Relaxed surfaces of CsHfCuSe3 (Cmcm)

Miller indices refer to the conventional cell with roughly a = 3.9 Å, b = 15.9 Å, c = 10.2 Å. A slab's termination, or an adsorbate's site, needn't be the most stable one. Unless it was free, the lattice is the bulk crystal's, which may come from another functional.

A (011) slab (4 Cs, 4 Cu, 4 Hf and 12 Se atoms), relaxed in r2SCAN+rVV10:
24
Lattice="3.8753 0 0 0 18.8387 0 0 0 25.5336" pbc="T T F"
Cu 0 2.305 8.419
Se 1.938 3.552 8.716
Se 0 0.063 9.095
Se 1.938 8.996 10.108
Hf 1.938 1.463 10.288
Cs 0 5.867 10.631
Cs 0 15.387 10.666
Se 1.938 12.423 11.042
Hf 0 10.58 11.063
Se 0 2.45 11.95
Se 1.938 17.962 12.058
Cu 1.938 8.784 12.515
Cu 0 0.299 13.019
Se 0 9.96 13.476
Se 1.938 6.633 13.584
Se 0 15.499 14.491
Hf 1.938 17.341 14.47
Cs 1.938 3.216 14.902
Cs 1.938 12.535 14.868
Hf 0 7.62 15.246
Se 0 0.087 15.426
Se 1.938 9.02 16.439
Se 0 5.531 16.818
Cu 1.938 6.778 17.114

A (011) slab with CO added as an adsorbate (1 C, 8 Cs, 8 Cu, 8 Hf, 1 O and 24 Se atoms), relaxed in r2SCAN+rVV10 with the first 24 atoms held:
50
Lattice="7.7506 0 0 0 18.8387 0 0 0 25.5336" pbc="T T F"
Cu 0 2.305 7.169
Cu 3.875 2.305 7.169
Se 1.938 3.552 7.466
Se 5.813 3.552 7.466
Se 0 0.063 7.845
Se 3.875 0.063 7.845
Se 1.938 8.996 8.858
Se 5.813 8.996 8.858
Hf 1.938 1.463 9.038
Hf 5.813 1.463 9.038
Cs 0 5.867 9.381
Cs 3.875 5.867 9.381
Cs 0 15.387 9.416
Cs 3.875 15.387 9.416
Hf 0 10.58 9.813
Hf 3.875 10.58 9.813
Se 1.938 12.423 9.792
Se 5.813 12.423 9.792
Se 0 2.45 10.7
Se 3.875 2.45 10.7
Se 1.938 17.962 10.808
Se 5.813 17.962 10.808
Cu 1.938 8.784 11.265
Cu 5.813 8.784 11.265
Cu 3.877 0.298 11.769
Cu 7.749 0.298 11.769
Se 0.001 9.96 12.224
Se 3.875 9.959 12.225
Se 1.937 6.622 12.333
Se 5.813 6.635 12.333
Se 0 15.5 13.241
Se 3.879 15.5 13.241
Hf 1.94 17.34 13.22
Hf 5.815 17.342 13.221
Cs 1.939 3.186 13.624
Cs 1.939 12.544 13.594
Cs 5.814 12.521 13.631
Cs 5.815 3.238 13.676
Hf 0.025 7.595 14
Hf 3.852 7.592 14
Se 0.002 0.088 14.176
Se 3.878 0.088 14.176
Se 1.938 9.017 15.176
Se 5.812 8.965 15.196
Se 3.803 5.55 15.549
Se 0.077 5.554 15.551
Cu 5.814 6.691 15.819
Cu 1.942 6.92 16.351
C 1.954 7.081 18.167
O 1.972 7.183 19.299

A (011) slab with CO added as an adsorbate (1 C, 8 Cs, 8 Cu, 8 Hf, 1 O and 24 Se atoms), relaxed in r2SCAN+rVV10 with the first 24 atoms held:
50
Lattice="7.7506 0 0 0 18.8387 0 0 0 25.5336" pbc="T T F"
Cu 0 2.305 7.169
Cu 3.875 2.305 7.169
Se 1.938 3.552 7.466
Se 5.813 3.552 7.466
Se 0 0.063 7.845
Se 3.875 0.063 7.845
Se 1.938 8.996 8.858
Se 5.813 8.996 8.858
Hf 1.938 1.463 9.038
Hf 5.813 1.463 9.038
Cs 0 5.867 9.381
Cs 3.875 5.867 9.381
Cs 0 15.387 9.416
Cs 3.875 15.387 9.416
Hf 0 10.58 9.813
Hf 3.875 10.58 9.813
Se 1.938 12.423 9.792
Se 5.813 12.423 9.792
Se 0 2.45 10.7
Se 3.875 2.45 10.7
Se 1.938 17.962 10.808
Se 5.813 17.962 10.808
Cu 1.938 8.784 11.265
Cu 5.813 8.784 11.265
Cu 0.024 0.285 11.783
Cu 3.852 0.285 11.782
Se 0 9.96 12.225
Se 3.875 9.96 12.226
Se 1.937 6.636 12.337
Se 5.813 6.637 12.337
Se 3.894 15.499 13.248
Se 7.728 15.499 13.248
Hf 5.81 17.347 13.218
Hf 1.934 17.356 13.289
Cs 1.937 3.226 13.645
Cs 5.812 3.239 13.631
Cs 1.937 12.536 13.594
Cs 5.812 12.519 13.636
Hf 0 7.623 13.998
Hf 3.874 7.622 13.998
Se 3.905 0.121 14.187
Se 7.716 0.121 14.187
Se 1.937 9.025 15.189
Se 5.812 9.023 15.192
C 1.953 16.732 15.527
Se 0 5.535 15.572
Se 3.874 5.535 15.572
Cu 1.936 6.782 15.865
Cu 5.811 6.78 15.865
O 1.97 16.425 16.617

A (011) slab with CO added as an adsorbate (1 C, 8 Cs, 8 Cu, 8 Hf, 1 O and 24 Se atoms), relaxed in r2SCAN+rVV10 with the first 24 atoms held:
50
Lattice="7.7506 0 0 0 18.8387 0 0 0 25.5336" pbc="T T F"
Cu 0 2.305 7.169
Cu 3.875 2.305 7.169
Se 1.938 3.552 7.466
Se 5.813 3.552 7.466
Se 0 0.063 7.845
Se 3.875 0.063 7.845
Se 1.938 8.996 8.858
Se 5.813 8.996 8.858
Hf 1.938 1.463 9.038
Hf 5.813 1.463 9.038
Cs 0 5.867 9.381
Cs 3.875 5.867 9.381
Cs 0 15.387 9.416
Cs 3.875 15.387 9.416
Hf 0 10.58 9.813
Hf 3.875 10.58 9.813
Se 1.938 12.423 9.792
Se 5.813 12.423 9.792
Se 0 2.45 10.7
Se 3.875 2.45 10.7
Se 1.938 17.962 10.808
Se 5.813 17.962 10.808
Cu 1.938 8.784 11.265
Cu 5.813 8.784 11.265
Cu 0 0.299 11.769
Cu 3.875 0.298 11.769
Se 0.002 9.957 12.226
Se 3.875 9.958 12.226
Se 1.936 6.629 12.331
Se 5.816 6.63 12.331
Se 0.007 15.504 13.235
Se 3.882 15.504 13.242
Hf 1.946 17.342 13.221
Hf 5.821 17.343 13.221
Cs 1.936 12.541 13.625
Cs 5.823 12.54 13.621
Cs 1.941 3.209 13.651
Cs 5.816 3.208 13.651
Hf 0.002 7.618 13.992
Hf 3.875 7.61 13.983
Se 0.007 0.09 14.177
Se 3.883 0.091 14.176
Se 1.942 9.013 15.186
Se 5.81 9.013 15.185
Se 0.002 5.527 15.563
Se 3.876 5.527 15.564
Cu 1.939 6.772 15.864
Cu 5.814 6.772 15.865
C 7.73 11.565 16.476
O 0.017 11.232 17.551

A (011) slab (8 Cs, 8 Cu, 8 Hf and 24 Se atoms), relaxed in r2SCAN+rVV10 with the first 24 atoms held:
48
Lattice="7.7506 0 0 0 18.8387 0 0 0 25.5336" pbc="T T F"
Cu 0 2.305 7.169
Cu 3.875 2.305 7.169
Se 1.938 3.552 7.466
Se 5.813 3.552 7.466
Se 0 0.063 7.845
Se 3.875 0.063 7.845
Se 1.938 8.996 8.858
Se 5.813 8.996 8.858
Hf 1.938 1.463 9.038
Hf 5.813 1.463 9.038
Cs 0 5.867 9.381
Cs 3.875 5.867 9.381
Cs 0 15.387 9.416
Cs 3.875 15.387 9.416
Hf 0 10.58 9.813
Hf 3.875 10.58 9.813
Se 1.938 12.423 9.792
Se 5.813 12.423 9.792
Se 0 2.45 10.7
Se 3.875 2.45 10.7
Se 1.938 17.962 10.808
Se 5.813 17.962 10.808
Cu 1.938 8.784 11.265
Cu 5.813 8.784 11.265
Cu 0.001 0.301 11.773
Cu 3.876 0.301 11.773
Se 0.001 9.957 12.226
Se 3.876 9.957 12.227
Se 1.938 6.629 12.331
Se 5.814 6.629 12.331
Se 0.003 15.5 13.239
Se 3.878 15.5 13.239
Hf 1.941 17.342 13.22
Hf 5.816 17.342 13.22
Cs 1.939 3.199 13.646
Cs 5.814 3.201 13.646
Cs 1.939 12.536 13.612
Cs 5.815 12.535 13.609
Hf 0 7.613 13.993
Hf 3.877 7.613 13.992
Se 0.003 0.085 14.18
Se 3.878 0.085 14.18
Se 1.938 9.006 15.191
Se 5.814 9.01 15.188
Se 0 5.518 15.562
Se 3.877 5.518 15.562
Cu 1.939 6.761 15.855
Cu 5.814 6.764 15.861
